Relaxed structures: P42/mnm GeO2(110) on P42/nmc ZrO2(100)

3 cells of GeO2(110) on 3 of ZrO2(100), with [1-10] along [011]; the film is strained by +3.5% and +1.0% in the plane and −0.8% along its normal. The learned potential PET-MAD placed the film on the substrate, for up to three pairs of terminations. DFT then relaxed up to 6 Å on each side of the interface, with the rest of the substrate held and the rest of the film rigid, and the same atoms of each slab alone.

The interface (36 Ge, 138 O and 33 Zr atoms), relaxed in r2SCAN+rVV10:
207
Lattice="3.5958 5.2012 0 -7.1917 5.2012 0 0 0 51.2" pbc="T T F"
O -5.395 6.178 6.706
O -1.799 6.178 6.706
O 1.797 6.178 6.706
O -1.799 3.429 6.761
O 1.797 3.429 6.761
O -1.799 8.63 6.761
Zr 0 2.107 7.046
Zr -3.596 7.309 7.046
Zr 0 7.309 7.046
Zr -5.393 4.759 8.311
Zr -1.797 4.759 8.311
Zr 1.799 4.759 8.311
O 0.001 0.749 8.565
O -3.597 3.389 8.598
O -0.001 3.389 8.598
O -3.594 5.95 8.565
O 0.001 5.95 8.565
O -3.597 8.59 8.598
O -5.396 4.185 10.375
O -1.8 4.185 10.375
O 1.796 4.185 10.375
O -1.797 1.598 10.53
Zr 0.003 2.546 10.533
O -5.393 6.799 10.53
O -1.797 6.799 10.53
Zr -3.593 7.747 10.533
Zr 0.003 7.747 10.533
O 0 1.041 12.217
O -3.596 3.642 12.217
O 0 3.642 12.217
Zr -5.394 5.201 12.217
Zr -1.798 5.201 12.217
Zr 1.798 5.201 12.217
O -3.596 6.242 12.217
O 0 6.242 12.217
O -3.596 8.843 12.217
O -1.798 1.56 14.015
Zr -3.596 2.601 14.015
Zr 0 2.601 14.015
O -5.394 4.16 14.015
O -1.798 4.16 14.015
O 1.798 4.16 14.015
O -5.394 6.761 14.015
O -1.798 6.761 14.015
Zr -3.596 7.802 14.015
O 0 1.041 15.813
O -3.596 3.642 15.813
O 0 3.642 15.813
Zr -5.394 5.201 15.813
Zr -1.798 5.201 15.813
Zr 1.798 5.201 15.813
O -3.596 6.242 15.813
O 0 6.242 15.813
O -3.596 8.843 15.813
O -1.798 1.56 17.611
Zr -3.596 2.601 17.611
Zr 0 2.601 17.611
O -5.394 4.16 17.611
O -1.798 4.16 17.611
O 1.798 4.16 17.611
O -5.394 6.761 17.611
O -1.798 6.761 17.611
Zr -3.596 7.802 17.611
O 0 1.041 19.409
O -3.596 3.642 19.409
O 0 3.642 19.409
Zr -5.394 5.201 19.409
Zr -1.798 5.201 19.409
Zr 1.798 5.201 19.409
O -3.596 6.242 19.409
O 0 6.242 19.409
O -3.596 8.843 19.409
O -1.834 1.584 21.058
O -5.473 4.143 21.126
Zr -0.105 2.582 21.193
O 2.007 4.138 21.223
Zr -3.523 7.822 21.246
Zr -3.57 2.702 21.251
O -1.876 4.18 21.253
O -5.463 6.745 21.306
O -1.711 6.767 21.265
O 0.073 3.774 22.886
Zr -5.449 5.287 22.924
O -3.608 6.268 22.927
Zr 1.897 4.972 23.048
O -0.237 1.224 23.125
O -3.952 3.709 23.065
Zr -1.627 5.367 23.072
O 0.309 6.309 23.156
O -3.363 8.895 23.164
O -1.761 6.914 24.424
O -1.774 3.895 24.463
O 1.838 3.771 24.653
O -5.482 6.36 24.694
Zr -3.453 2.608 24.767
Zr -0.013 2.777 24.764
Zr -3.764 7.453 24.799
O -1.696 1.759 25.782
O -4.391 3.708 26.026
O 0.001 4.172 26.559
O -2.556 6.123 26.676
O -4.643 7.815 26.717
O -0.104 6.776 27.612
Ge -1.801 1.732 27.666
O 0.153 1.822 27.685
O 2.354 5.071 27.735
Ge -1.241 5.192 27.685
Ge -4.235 3.549 27.798
Ge 1.243 3.503 27.807
O -2.317 3.605 27.792
O -4.77 5.403 27.948
O -2.538 8.612 27.918
Ge -6.594 5.222 28.049
Ge -3.591 6.929 27.954
O 0.006 4.352 28.978
O -2.368 6.08 29.079
O -4.821 7.841 29.091
O -1.802 1.731 29.662
O -4.209 3.467 29.703
O -6.631 5.232 29.817
O 0.469 2.486 30.935
Ge -2.999 2.61 30.875
O -1.905 4.199 30.918
Ge -0.015 4.356 30.892
O 1.872 4.505 30.941
O -4.311 5.942 30.915
Ge -2.401 6.082 30.932
O -0.499 6.224 30.93
Ge -4.82 7.828 30.948
O -2.912 7.965 30.93
Ge -0.641 0.903 30.956
Ge -5.393 4.34 30.971
O -1.812 1.753 32.122
O -4.209 3.486 32.122
O -6.606 5.22 32.122
O -0.015 4.353 32.813
O -2.412 6.086 32.813
O -4.809 7.82 32.813
Ge -1.811 1.752 34.011
O 0.083 1.897 34.012
Ge -4.208 3.486 34.011
Ge 1.185 3.486 34.011
O -2.314 3.631 34.012
O 2.286 5.078 34.012
Ge -6.606 5.22 34.011
Ge -1.213 5.22 34.011
O -4.712 5.364 34.012
O -0.111 6.811 34.012
Ge -3.61 6.954 34.011
O -2.508 8.545 34.012
O -0.014 4.353 35.208
O -2.411 6.087 35.208
O -4.808 7.821 35.208
O -1.813 1.752 35.9
O -4.21 3.486 35.9
O -6.607 5.22 35.9
Ge -0.613 0.886 37.097
O 0.488 2.477 37.098
Ge -3.01 2.62 37.097
O -1.909 4.211 37.098
Ge -5.408 4.353 37.097
Ge -0.013 4.353 37.097
O 1.881 4.497 37.098
O -4.306 5.944 37.098
Ge -2.411 6.087 37.097
O -0.517 6.231 37.098
Ge -4.808 7.82 37.097
O -2.914 7.965 37.098
O -1.812 1.753 38.294
O -4.209 3.486 38.294
O -6.606 5.22 38.294
O -0.015 4.353 38.986
O -2.412 6.086 38.986
O -4.809 7.82 38.986
Ge 1.184 3.485 40.129
Ge -1.213 5.219 40.129
Ge -3.61 6.952 40.129
Ge -1.813 1.751 40.227
O 0.094 1.908 40.178
Ge -4.21 3.484 40.227
O -2.303 3.642 40.178
O 2.274 5.063 40.174
Ge -6.607 5.218 40.227
O -4.7 5.375 40.178
O -0.123 6.797 40.174
O -2.521 8.53 40.174
O -0.014 4.354 41.357
O -2.411 6.087 41.357
O -4.808 7.821 41.357
O -1.814 1.748 42.085
O -4.211 3.481 42.085
O -6.609 5.215 42.085
Ge -0.015 4.351 43.152
Ge -2.412 6.085 43.152
Ge -4.809 7.818 43.152
Ge -0.615 0.884 43.447
O 0.525 2.521 43.426
Ge -3.013 2.617 43.447
O -1.872 4.255 43.426
Ge -5.41 4.351 43.447
O 1.84 4.447 43.433
O -4.269 5.989 43.426
O -0.557 6.18 43.433
O -2.955 7.914 43.433
O -1.813 1.752 44.5
O -4.21 3.486 44.5
O -6.607 5.22 44.5

The strained slab of P42/mnm GeO2(110) alone (36 Ge and 72 O atoms), relaxed in r2SCAN+rVV10:
108
Lattice="3.5958 5.2012 0 -7.1917 5.2012 0 0 0 32" pbc="T T F"
O -0.027 4.365 7.055
O -2.422 6.102 7.058
O -4.819 7.837 7.062
O 0.029 1.862 8.139
Ge 1.172 3.503 8.103
O -2.363 3.601 8.138
O 2.317 5.142 8.139
Ge -1.223 5.234 8.101
O -4.757 5.333 8.137
O -0.089 6.871 8.138
Ge -3.619 6.969 8.104
O -2.48 8.604 8.138
Ge -1.828 1.769 8.403
Ge -4.219 3.502 8.403
Ge -6.614 5.235 8.404
O -0.029 4.366 9.473
O -2.419 6.101 9.472
O -4.82 7.836 9.47
O -1.823 1.766 10.197
O -4.22 3.501 10.197
O -6.618 5.235 10.197
Ge -0.026 4.365 11.325
Ge -2.422 6.1 11.324
Ge -4.818 7.834 11.324
Ge -0.625 0.899 11.422
O 0.467 2.475 11.379
Ge -3.023 2.632 11.421
O -1.933 4.21 11.376
Ge -5.419 4.367 11.421
O 1.881 4.522 11.382
O -4.328 5.944 11.379
O -0.515 6.254 11.378
O -2.911 7.99 11.38
O -1.824 1.766 12.567
O -4.221 3.5 12.567
O -6.618 5.234 12.567
O -0.027 4.366 13.259
O -2.424 6.1 13.259
O -4.821 7.834 13.259
Ge -1.823 1.766 14.456
O 0.071 1.91 14.457
Ge -4.22 3.5 14.456
Ge 1.173 3.5 14.456
O -2.326 3.644 14.457
O 2.275 5.091 14.457
Ge -6.617 5.233 14.456
Ge -1.224 5.234 14.456
O -4.723 5.378 14.457
O -0.123 6.825 14.457
Ge -3.621 6.968 14.456
O -2.52 8.559 14.457
O -0.026 4.367 15.653
O -2.423 6.101 15.653
O -4.82 7.834 15.653
O -1.825 1.766 16.345
O -4.222 3.499 16.345
O -6.619 5.233 16.345
Ge -0.625 0.899 17.542
O 0.477 2.491 17.543
Ge -3.022 2.633 17.542
O -1.92 4.224 17.543
Ge -5.419 4.367 17.542
Ge -0.025 4.367 17.542
O 1.869 4.511 17.543
O -4.318 5.958 17.543
Ge -2.422 6.1 17.542
O -0.528 6.245 17.543
Ge -4.82 7.834 17.542
O -2.925 7.979 17.543
O -1.824 1.766 18.74
O -4.221 3.5 18.74
O -6.618 5.234 18.74
O -0.027 4.366 19.431
O -2.424 6.1 19.431
O -4.821 7.834 19.431
O 0.083 1.921 20.623
Ge 1.172 3.499 20.574
O -2.315 3.655 20.623
O 2.262 5.077 20.62
Ge -1.225 5.232 20.574
O -4.712 5.389 20.623
O -0.135 6.81 20.62
Ge -3.622 6.966 20.574
O -2.532 8.544 20.62
Ge -1.824 1.764 20.673
Ge -4.221 3.498 20.673
Ge -6.619 5.232 20.673
O -0.025 4.367 21.802
O -2.423 6.101 21.802
O -4.82 7.834 21.802
O -1.826 1.761 22.53
O -4.223 3.495 22.53
O -6.62 5.229 22.53
Ge -0.026 4.365 23.598
Ge -2.424 6.098 23.598
Ge -4.821 7.832 23.598
Ge -0.627 0.897 23.892
O 0.513 2.535 23.871
Ge -3.024 2.631 23.892
O -1.884 4.269 23.871
Ge -5.422 4.365 23.892
O 1.828 4.46 23.878
O -4.281 6.002 23.871
O -0.569 6.194 23.878
O -2.966 7.928 23.878
O -1.825 1.766 24.945
O -4.222 3.5 24.945
O -6.619 5.234 24.945
